Relaxed structures from a DFT study of an N dangling bond (backed by two Si) near the interface of Si3N4 on Si(001)

They can include metastable forms and reference structures, such as a clean host or a free molecule. Learned potentials proposed many of the starting structures, and made any amorphous part.

A reaction's end (H19N72Si163, charge +1), relaxed in r2SCAN:
254
Lattice="11.5491 0 0 0 11.5491 0 0.5542 0.4135 28.1478" pbc="T T T"
Si 6.569 8.99 0.009
N 6.81 3.706 0.06
N 11.439 4.99 0.139
N 6.57 10.685 0.115
H 0.04 5.992 0.198
N 4.018 4.011 0.517
N 4.132 0.109 0.589
Si 9.753 0.418 0.794
Si 9.724 8.484 0.942
Si 9.928 4.507 0.955
Si 2.478 3.46 1.151
Si 5.66 3.895 1.223
Si 2.533 11.49 1.24
Si 2.812 7.735 1.329
Si 5.647 11.431 1.408
Si 5.218 7.871 1.528
Si 9.959 2.346 2.239
Si 2.111 5.683 2.357
Si 9.742 6.391 2.36
Si 9.636 10.184 2.514
Si 5.996 1.957 2.558
Si 5.851 5.872 2.565
Si 2.138 9.625 2.599
Si 2.268 1.8 2.712
Si 5.721 9.695 2.937
Si 8.024 2.159 3.727
Si 0.161 6.047 3.691
Si 0.205 2.144 3.794
Si 7.868 6.056 3.774
Si 0.086 9.876 3.792
Si 3.939 5.808 3.918
Si 4.155 1.955 4.047
Si 7.817 9.851 3.965
Si 3.835 9.76 4.217
Si 0.169 4.112 5.118
Si 7.92 4.083 5.122
Si 0.157 0.229 5.21
Si 7.889 0.277 5.238
Si 0.138 7.922 5.159
Si 4.033 3.944 5.309
Si 3.934 7.728 5.342
Si 7.846 7.893 5.26
Si 4.002 0.14 5.495
Si 9.818 4.06 6.524
Si 9.801 0.185 6.611
Si 2.053 4.037 6.571
Si 6.013 4.038 6.563
Si 5.922 7.843 6.61
Si 2 7.858 6.624
Si 9.794 7.861 6.573
Si 2.008 0.213 6.692
Si 6.006 0.191 6.688
Si 9.803 2.155 7.927
Si 9.797 5.949 7.949
Si 2.03 2.16 7.993
Si 5.968 2.152 7.983
Si 2.042 5.939 7.964
Si 5.954 5.933 7.967
Si 2.056 9.782 7.981
Si 5.964 9.764 7.982
Si 9.796 9.779 7.964
Si 4.001 2.159 9.297
Si 7.899 2.154 9.321
Si 11.701 5.938 9.343
Si 3.997 5.962 9.29
Si 7.875 5.951 9.321
Si 7.875 9.743 9.349
Si 4.01 9.775 9.308
Si 11.678 2.155 9.355
Si 11.705 9.753 9.359
Si 4.009 0.189 10.593
Si 7.881 0.189 10.608
Si 11.709 0.183 10.632
Si 3.988 4.073 10.681
Si 7.867 4.067 10.72
Si 11.708 4.066 10.745
Si 7.861 7.824 10.745
Si 11.72 7.826 10.749
Si 4.005 7.85 10.7
Si 5.939 0.224 11.925
Si 2.098 0.206 11.959
Si 5.903 4.089 12.045
Si 9.79 11.674 11.97
Si 2.103 4.083 12.098
Si 9.788 4.075 12.093
Si 2.113 7.833 12.124
Si 5.907 7.83 12.103
Si 9.79 7.787 12.111
Si 5.872 2.129 13.311
Si 9.8 2.063 13.267
Si 2.067 9.858 13.331
Si 5.968 9.87 13.276
Si 2.14 2.106 13.35
Si 9.79 9.762 13.355
Si 2.135 5.934 13.602
Si 5.873 5.915 13.561
Si 9.796 5.922 13.593
Si 7.844 2.024 14.529
Si 11.725 2.024 14.595
Si 4.04 10.022 14.576
Si 7.854 9.739 14.677
Si 11.704 9.778 14.716
Si 4.018 2.198 14.793
Si 7.804 5.848 14.92
Si 11.759 5.925 14.988
Si 4.021 5.927 15.118
Si 7.85 11.72 15.918
Si 4.119 8.219 15.975
Si 11.636 11.727 16.02
Si 4.011 0.283 16.123
Si 7.87 3.746 16.075
Si 11.72 3.793 16.096
Si 7.77 7.868 16.145
Si 11.838 7.978 16.245
Si 3.997 3.81 16.575
H 9.61 9.79 17.119
Si 9.681 0.681 17.286
Si 9.8 3.156 17.282
Si 9.741 8.303 17.306
Si 2.361 8.679 17.402
Si 6.029 11.704 17.389
Si 1.991 11.788 17.404
Si 5.907 8.531 17.468
Si 6.178 3.223 17.643
Si 1.812 3.31 17.736
N 6.074 10.136 18.176
N 2.11 10.247 18.257
N 6.287 1.555 18.447
N 1.627 1.641 18.479
N 2.773 7.433 18.55
N 5.658 7.377 18.74
H 6.389 6.674 18.813
N 9.815 3.997 18.869
N 6.659 4.338 18.94
N 1.346 4.525 18.94
H 11.588 7.179 18.903
H 6.792 10.099 18.912
N 4.026 5.097 19.435
Si 4.183 6.831 19.412
N 11.135 9.893 19.435
Si 9.93 11.157 19.404
Si 1.358 7.329 19.547
Si 9.826 8.714 19.611
Si 8.236 4.068 19.669
Si 11.341 4.247 19.76
Si 1.246 10.148 19.796
Si 0.787 1.368 20.056
N 8.751 10.077 20.115
N 10.672 0.875 20.222
Si 6.426 1.688 20.212
Si 5.38 4.303 20.188
Si 2.481 4.889 20.271
H 10.051 1.655 20.412
N 7.836 2.619 20.609
N 1.637 8.731 20.552
N 5.113 2.705 20.689
N 0.52 2.927 20.663
N 1.756 6.33 20.821
H 3.995 10.255 20.848
N 1.594 11.535 20.807
N 9.306 7.758 20.977
H 6.141 8.642 21.02
N 8.404 5.049 21.081
N 4.168 7.17 21.185
N 10.964 5.069 21.265
N 5.994 0.557 21.485
Si 2.591 7.725 21.531
H 6.531 5.793 21.607
Si 8.356 9.21 21.591
N 5.793 5.101 21.665
Si 9.608 6.15 21.678
N 6.629 9.208 21.713
N 3.103 4.372 21.82
N 3.99 10.387 21.861
Si 11.263 3.493 22.05
Si 8.309 3.59 21.992
Si 4.89 1.794 22.145
Si 4.299 5.701 22.221
Si 2.663 11.469 22.227
Si 5.703 10.56 22.26
N 3.176 1.573 22.359
N 9.798 2.784 22.38
H 11.616 8.761 22.487
Si 2.514 3.104 22.846
H 11.061 11.576 22.785
N 11.325 7.966 23.045
N 2.427 8.069 23.118
N 0.828 3.046 23.23
N 8.982 9.536 23.216
N 9.304 6.415 23.413
N 7.999 3.809 23.704
N 8.238 0.94 23.811
N 5.454 2.033 23.801
Si 9.833 8.08 23.82
N 2.115 10.832 23.805
N 10.916 11.527 23.794
Si 9.112 2.414 23.898
N 4.234 5.939 23.927
Si 1.119 7.42 23.933
N 6.059 10.812 23.96
N 1.37 5.778 24.102
Si 9.25 11.086 24.144
H 4.458 7.92 24.231
Si 2.687 9.24 24.316
Si 6.604 0.864 24.397
N 3.095 3.52 24.385
H 0.604 5.266 24.53
Si 8.4 5.327 24.477
N 4.32 8.818 24.686
Si 2.842 5.196 24.753
Si 0.815 11.536 24.768
Si 11.98 2.739 24.852
N 7.05 6.31 24.866
Si 5.513 5.635 25.03
N 10.272 2.506 25.084
Si 4.486 2.788 25.07
N 1.422 8.425 25.327
Si 5.575 9.78 25.263
N 1.303 1.482 25.534
N 10.112 8.398 25.546
N 5.247 4.135 25.81
N 8.845 10.856 25.822
N 11.939 4.073 25.927
N 9.112 4.886 26.014
N 6.607 0.952 26.128
N 11.901 10.708 26.142
Si 11.677 9.029 26.249
N 3.945 1.708 26.309
Si 10.288 3.717 26.267
N 6.999 8.876 26.26
Si 8.84 9.254 26.325
Si 6.8 7.106 26.419
N 2.827 5.34 26.495
N 4.768 10.574 26.507
N 5.231 6.524 26.584
Si 2.329 1.702 26.93
Si 8.037 0.41 26.997
Si 5.074 0.621 26.998
H 4.043 10.038 26.965
Si 4.462 5.079 27.088
Si 1.437 4.559 27.161
N 7.901 6.697 27.613
H 6.27 2.588 27.729
H 10.235 3.28 27.673
Si 8.54 5.122 27.675
Si 12.024 11.055 27.818
N 9.124 1.283 27.872
N 2.082 3.167 27.939
H 8.529 7.421 27.937
H 5.613 2.351 28.005
N 8.866 9.086 28.049
N 11.629 9.229 28.025
N 2.045 11.873 27.992
H 2.972 8.336 28.052

A reaction's end (H19N72Si163, charge +1), relaxed in r2SCAN:
254
Lattice="11.5491 0 0 0 11.5491 0 0.5542 0.4135 28.1478" pbc="T T T"
N 6.875 3.486 0.019
Si 6.56 8.936 0.047
H 7.3 2.552 0.098
N 11.399 5.026 0.086
N 6.53 10.636 0.077
H 0.107 5.988 0.275
N 4.049 3.911 0.457
N 4.145 0.203 0.588
Si 9.749 0.449 0.843
Si 9.928 4.551 0.985
Si 9.72 8.458 0.974
Si 2.483 3.462 1.15
Si 5.65 3.784 1.215
Si 2.81 7.728 1.321
Si 2.525 11.519 1.26
Si 5.652 11.408 1.417
Si 5.206 7.822 1.545
Si 9.981 2.372 2.239
Si 2.129 5.665 2.341
Si 9.769 6.383 2.378
Si 5.889 5.797 2.508
Si 9.637 10.188 2.495
Si 5.997 1.91 2.587
Si 2.162 9.631 2.585
Si 2.265 1.812 2.714
Si 5.73 9.666 2.925
Si 8.041 2.156 3.735
Si 0.187 6.052 3.702
Si 0.206 2.149 3.809
Si 7.874 6.045 3.775
Si 0.103 9.877 3.781
Si 3.969 5.768 3.886
Si 7.83 9.844 3.963
Si 4.146 1.925 4.061
Si 3.849 9.732 4.216
Si 0.186 4.112 5.121
Si 7.93 4.076 5.122
Si 0.169 7.919 5.149
Si 0.167 0.219 5.205
Si 7.896 0.265 5.235
Si 7.855 7.879 5.247
Si 4.05 3.925 5.303
Si 3.954 7.698 5.317
Si 4.009 0.116 5.497
Si 9.829 4.057 6.523
Si 9.811 0.175 6.61
Si 2.067 4.03 6.569
Si 6.021 4.029 6.565
Si 2.026 7.844 6.614
Si 5.932 7.835 6.603
Si 9.811 7.854 6.559
Si 2.017 0.197 6.694
Si 6.014 0.183 6.691
Si 9.813 2.149 7.922
Si 9.813 5.946 7.943
Si 5.978 2.145 7.985
Si 2.041 2.15 7.989
Si 2.058 5.931 7.963
Si 5.969 5.929 7.963
Si 2.069 9.763 7.979
Si 5.973 9.751 7.979
Si 9.807 9.763 7.957
Si 7.91 2.148 9.321
Si 4.009 2.153 9.299
Si 7.887 5.946 9.317
Si 11.714 5.93 9.34
Si 4.01 5.955 9.29
Si 7.885 9.735 9.344
Si 4.02 9.771 9.309
Si 11.688 2.148 9.352
Si 11.718 9.741 9.355
Si 4.017 0.182 10.597
Si 7.891 0.181 10.605
Si 11.717 0.172 10.627
Si 3.999 4.068 10.684
Si 7.881 4.064 10.719
Si 11.717 4.059 10.744
Si 4.016 7.844 10.702
Si 7.872 7.816 10.743
Si 11.728 7.814 10.749
Si 5.95 0.22 11.923
Si 2.104 0.202 11.958
Si 5.915 4.084 12.045
Si 9.799 11.669 11.967
Si 2.112 4.078 12.099
Si 9.798 4.07 12.093
Si 2.12 7.829 12.123
Si 5.918 7.827 12.103
Si 9.797 7.782 12.11
Si 5.883 2.124 13.312
Si 9.808 2.056 13.265
Si 2.074 9.853 13.332
Si 5.977 9.869 13.278
Si 2.146 2.1 13.353
Si 9.797 9.756 13.355
Si 2.141 5.93 13.603
Si 5.882 5.912 13.561
Si 9.803 5.917 13.595
Si 7.855 2.017 14.526
Si 11.728 2.02 14.592
Si 4.047 10.02 14.573
Si 7.864 9.736 14.677
Si 11.708 9.777 14.716
Si 4.026 2.189 14.789
Si 7.811 5.846 14.919
Si 11.764 5.925 14.988
Si 4.027 5.927 15.115
Si 7.852 11.718 15.922
Si 4.122 8.22 15.977
Si 11.644 11.724 16.022
Si 4.015 0.279 16.127
Si 7.873 3.741 16.071
Si 11.721 3.791 16.093
Si 7.77 7.865 16.148
Si 11.841 7.977 16.249
Si 3.999 3.805 16.565
H 9.613 9.789 17.141
Si 9.684 0.679 17.283
Si 9.801 3.152 17.276
Si 9.74 8.299 17.307
Si 2.36 8.683 17.399
Si 6.032 11.698 17.384
Si 1.994 11.789 17.4
Si 5.91 8.533 17.468
Si 6.177 3.219 17.633
Si 1.815 3.312 17.724
N 6.076 10.134 18.186
N 2.111 10.25 18.266
N 6.288 1.55 18.451
N 1.633 1.644 18.483
N 2.776 7.443 18.56
H 6.388 6.669 18.804
N 5.666 7.383 18.752
N 9.813 4 18.869
N 6.658 4.337 18.939
N 1.347 4.535 18.933
H 11.585 7.19 18.916
H 6.819 10.098 18.895
N 4.027 5.109 19.438
Si 4.187 6.842 19.409
Si 9.93 11.16 19.401
Si 1.359 7.34 19.548
N 11.132 9.893 19.454
Si 9.824 8.715 19.611
Si 8.236 4.072 19.66
Si 11.341 4.256 19.745
Si 1.246 10.151 19.795
Si 0.787 1.372 20.044
N 8.747 10.081 20.124
N 10.674 0.874 20.231
Si 6.428 1.69 20.202
Si 5.38 4.306 20.176
Si 2.478 4.9 20.255
H 10.054 1.663 20.381
N 7.831 2.622 20.61
N 0.516 2.933 20.649
N 1.639 8.739 20.564
N 5.109 2.705 20.683
N 1.754 6.336 20.824
N 1.593 11.54 20.813
H 3.997 10.225 20.888
N 9.299 7.765 20.99
N 8.398 5.051 21.082
H 6.121 8.651 21.065
N 4.169 7.177 21.193
N 10.96 5.075 21.26
N 6.005 0.572 21.515
Si 2.588 7.725 21.535
H 6.526 5.786 21.604
Si 8.352 9.217 21.591
N 5.79 5.092 21.667
Si 9.602 6.152 21.673
N 6.624 9.221 21.745
N 3.098 4.376 21.808
N 3.995 10.402 21.895
Si 11.258 3.497 22.029
Si 8.303 3.591 21.983
Si 4.877 1.803 22.127
Si 4.294 5.702 22.207
Si 2.651 11.476 22.228
Si 5.705 10.576 22.279
N 3.173 1.578 22.363
N 9.794 2.786 22.367
H 11.599 8.765 22.465
Si 2.499 3.113 22.817
H 11.031 11.561 22.8
N 11.315 7.986 23.049
N 2.425 8.08 23.124
N 0.82 3.041 23.208
N 8.962 9.54 23.232
N 9.3 6.414 23.415
N 7.998 3.798 23.706
N 8.239 0.95 23.842
N 5.436 2.042 23.803
Si 9.823 8.084 23.822
N 2.105 10.842 23.814
N 10.895 11.52 23.811
Si 9.133 2.422 23.885
N 4.224 5.935 23.919
Si 1.108 7.441 23.933
N 6.073 10.829 24.011
N 1.353 5.797 24.09
Si 9.236 11.072 24.164
Si 6.599 0.891 24.341
H 4.434 7.908 24.262
Si 2.677 9.252 24.322
N 3.064 3.533 24.366
H 0.588 5.281 24.514
Si 8.405 5.32 24.47
Si 2.818 5.211 24.739
N 4.315 8.818 24.7
Si 11.996 2.743 24.832
Si 0.802 11.537 24.778
N 7.048 6.279 24.881
Si 4.433 2.797 25.045
Si 5.503 5.615 25.01
N 10.287 2.501 25.07
N 1.411 8.44 25.332
Si 5.59 9.742 25.27
N 1.3 1.484 25.532
N 10.099 8.401 25.55
N 5.255 4.102 25.786
N 8.767 10.829 25.843
N 11.955 4.082 25.896
N 9.119 4.872 26.007
N 6.616 1.161 26.208
Si 10.319 3.718 26.245
N 11.872 10.72 26.152
N 3.924 1.736 26.312
H 6.697 2.184 26.333
N 6.986 8.814 26.266
Si 11.667 9.037 26.265
Si 8.812 9.204 26.349
Si 6.776 7.05 26.438
N 2.822 5.325 26.481
N 4.816 10.605 26.491
N 5.202 6.49 26.563
Si 2.292 1.718 26.948
Si 4.986 0.638 27.037
Si 4.445 5.043 27.069
H 4.227 10.02 27.074
Si 8.084 11.897 27.077
Si 1.419 4.573 27.158
H 10.271 3.243 27.625
Si 8.595 5.064 27.68
N 7.795 6.561 27.684
Si 12.003 11.068 27.833
N 9.068 1.322 27.931
N 2.059 3.18 27.939
H 2.996 8.342 28.035
N 11.605 9.242 28.031
N 2.043 11.878 27.993
H 8.371 7.285 28.1
N 8.84 9.005 28.061

A reaction's end (H19N72Si163, charge +1), relaxed in r2SCAN:
254
Lattice="11.5491 0 0 0 11.5491 0 0.5542 0.4135 28.1478" pbc="T T T"
Si 6.579 8.952 0.036
N 11.419 4.985 0.141
H 0.011 5.989 0.197
N 6.585 10.641 0.156
N 4.026 3.924 0.484
N 4.161 0.207 0.586
Si 9.757 0.398 0.806
Si 9.732 8.463 0.942
Si 9.913 4.497 0.963
Si 2.482 3.436 1.147
Si 5.668 3.804 1.153
Si 2.557 11.513 1.242
Si 2.822 7.722 1.328
Si 5.658 11.425 1.411
Si 5.225 7.84 1.547
Si 9.966 2.336 2.24
Si 2.122 5.666 2.348
Si 9.746 6.376 2.369
Si 5.859 5.809 2.523
Si 9.643 10.163 2.518
Si 6.022 1.934 2.555
Si 2.163 9.625 2.587
Si 2.274 1.798 2.725
Si 5.714 9.68 2.939
Si 8.04 2.15 3.733
Si 0.172 6.032 3.686
Si 0.209 2.134 3.799
Si 7.859 6.041 3.764
Si 0.103 9.868 3.782
Si 3.957 5.78 3.902
Si 4.174 1.944 4.042
Si 7.816 9.842 3.962
Si 3.838 9.744 4.226
Si 0.176 4.104 5.12
Si 7.927 4.077 5.123
Si 0.152 7.911 5.15
Si 0.164 0.216 5.209
Si 7.896 0.266 5.239
Si 4.041 3.929 5.308
Si 3.944 7.702 5.333
Si 7.846 7.878 5.251
Si 4.009 0.131 5.494
Si 9.825 4.053 6.524
Si 9.807 0.175 6.611
Si 2.061 4.025 6.57
Si 6.019 4.028 6.563
Si 2.011 7.845 6.618
Si 5.927 7.833 6.607
Si 9.8 7.853 6.56
Si 2.016 0.206 6.69
Si 6.012 0.182 6.689
Si 9.808 2.147 7.926
Si 9.804 5.944 7.945
Si 5.973 2.144 7.983
Si 2.034 2.151 7.993
Si 2.049 5.928 7.963
Si 5.959 5.925 7.966
Si 2.064 9.771 7.975
Si 5.969 9.754 7.979
Si 9.801 9.768 7.959
Si 7.904 2.147 9.32
Si 4.006 2.152 9.296
Si 7.882 5.946 9.318
Si 11.705 5.932 9.34
Si 4.003 5.955 9.289
Si 7.88 9.735 9.345
Si 4.015 9.768 9.306
Si 11.682 2.148 9.354
Si 11.711 9.744 9.353
Si 4.012 0.182 10.591
Si 7.885 0.181 10.605
Si 11.712 0.175 10.628
Si 3.991 4.067 10.68
Si 7.872 4.062 10.718
Si 11.711 4.06 10.743
Si 4.009 7.844 10.699
Si 7.865 7.818 10.743
Si 11.724 7.82 10.747
Si 5.943 0.22 11.922
Si 2.101 0.201 11.956
Si 5.907 4.086 12.043
Si 9.794 11.669 11.968
Si 2.107 4.08 12.096
Si 9.791 4.071 12.092
Si 2.117 7.829 12.123
Si 5.911 7.826 12.101
Si 9.793 7.784 12.109
Si 2.142 2.102 13.347
Si 5.874 2.125 13.309
Si 9.801 2.058 13.265
Si 2.07 9.855 13.329
Si 5.971 9.867 13.275
Si 9.792 9.759 13.354
Si 2.137 5.931 13.6
Si 5.875 5.912 13.56
Si 9.798 5.918 13.592
Si 7.845 2.021 14.527
Si 11.728 2.023 14.592
Si 4.042 10.02 14.576
Si 7.856 9.738 14.677
Si 11.706 9.777 14.715
Si 4.019 2.195 14.791
Si 7.805 5.846 14.919
Si 11.762 5.924 14.986
Si 4.022 5.925 15.117
Si 7.849 11.72 15.919
Si 4.12 8.218 15.974
Si 11.638 11.727 16.017
Si 4.013 0.282 16.123
Si 7.867 3.743 16.074
Si 11.721 3.793 16.093
Si 7.771 7.866 16.144
Si 11.84 7.978 16.244
Si 3.995 3.808 16.573
H 9.612 9.792 17.111
Si 9.683 0.684 17.282
Si 9.801 3.158 17.278
Si 9.742 8.306 17.303
Si 2.362 8.681 17.402
Si 6.029 11.704 17.394
Si 1.992 11.79 17.404
Si 5.907 8.529 17.469
Si 6.173 3.219 17.645
Si 1.809 3.312 17.736
N 6.074 10.133 18.177
N 2.11 10.249 18.257
N 1.626 1.642 18.478
N 6.282 1.553 18.454
N 2.772 7.434 18.549
N 5.657 7.375 18.74
H 6.387 6.67 18.811
N 9.815 4 18.863
N 6.652 4.34 18.936
N 1.343 4.527 18.939
H 11.587 7.182 18.899
H 6.791 10.097 18.914
N 4.023 5.097 19.436
Si 4.182 6.831 19.412
N 11.134 9.901 19.432
Si 9.929 11.165 19.4
Si 1.356 7.332 19.545
Si 9.824 8.726 19.606
Si 8.233 4.075 19.659
Si 11.338 4.251 19.761
Si 1.246 10.153 19.796
Si 0.786 1.372 20.056
N 8.747 10.088 20.109
N 10.671 0.88 20.222
Si 6.427 1.69 20.221
Si 5.378 4.304 20.19
Si 2.478 4.891 20.27
H 10.051 1.657 20.424
N 7.834 2.631 20.605
N 1.635 8.734 20.55
N 5.115 2.707 20.702
N 0.516 2.93 20.662
N 1.752 6.333 20.82
N 1.596 11.539 20.808
H 4.002 10.257 20.862
N 9.307 7.774 20.972
H 6.134 8.651 21.037
N 8.403 5.065 21.062
N 4.165 7.173 21.185
N 10.958 5.071 21.268
N 6.001 0.562 21.505
Si 2.588 7.727 21.53
H 6.528 5.799 21.605
Si 8.355 9.226 21.59
N 5.791 5.107 21.665
Si 9.603 6.164 21.669
N 6.63 9.218 21.723
N 3.1 4.376 21.82
N 3.992 10.394 21.875
Si 8.316 3.609 21.981
Si 11.254 3.489 22.05
Si 4.896 1.797 22.16
Si 4.296 5.705 22.221
Si 2.662 11.475 22.232
Si 5.704 10.566 22.282
N 3.18 1.576 22.366
N 9.788 2.774 22.375
H 11.625 8.773 22.481
Si 2.511 3.107 22.843
H 11.043 11.585 22.803
N 11.326 7.983 23.042
N 2.424 8.074 23.116
N 0.827 3.046 23.225
N 8.979 9.56 23.214
N 9.291 6.449 23.396
N 8.015 3.858 23.681
N 5.451 2.029 23.825
Si 9.832 8.105 23.811
N 2.106 10.837 23.809
N 10.903 11.539 23.812
N 8.219 0.959 23.858
Si 9.095 2.438 23.904
N 4.228 5.942 23.927
Si 1.115 7.426 23.931
N 6.047 10.809 23.992
N 1.365 5.784 24.103
H 4.457 7.927 24.214
Si 9.236 11.101 24.165
Si 2.682 9.243 24.316
Si 6.585 0.857 24.444
N 3.086 3.522 24.385
H 0.6 5.275 24.537
Si 8.41 5.369 24.473
N 4.314 8.813 24.687
Si 11.981 2.748 24.849
Si 2.835 5.198 24.756
Si 0.807 11.54 24.776
N 7.043 6.321 24.883
Si 5.507 5.64 25.029
N 10.276 2.545 25.066
Si 4.472 2.788 25.074
N 1.419 8.427 25.326
Si 5.558 9.77 25.294
N 1.291 1.485 25.541
N 10.108 8.407 25.541
H 7.84 2.842 25.777
N 5.238 4.135 25.796
N 8.825 10.85 25.838
N 11.949 4.079 25.927
N 9.165 4.988 26.008
N 6.547 0.886 26.191
Si 10.29 3.763 26.242
Si 11.674 9.029 26.249
N 11.903 10.708 26.152
N 3.93 1.714 26.318
N 6.989 8.864 26.285
Si 8.833 9.245 26.332
Si 6.783 7.093 26.445
H 7.624 3.023 26.467
N 2.823 5.33 26.502
N 4.713 10.533 26.544
N 5.215 6.512 26.595
Si 2.313 1.707 26.936
Si 5.016 0.588 27.001
H 3.963 9.994 26.954
Si 8.013 11.931 27.032
Si 4.458 5.054 27.082
Si 1.43 4.56 27.171
H 10.174 3.278 27.632
Si 8.52 5.098 27.671
N 7.848 6.664 27.671
Si 12.034 11.046 27.829
N 9.115 1.248 27.898
N 2.061 3.161 27.95
H 8.516 7.374 27.948
H 2.982 8.318 28.05
N 11.635 9.219 28.026
N 2.058 11.871 27.998
N 7.343 4.026 28.106
N 8.874 9.048 28.05
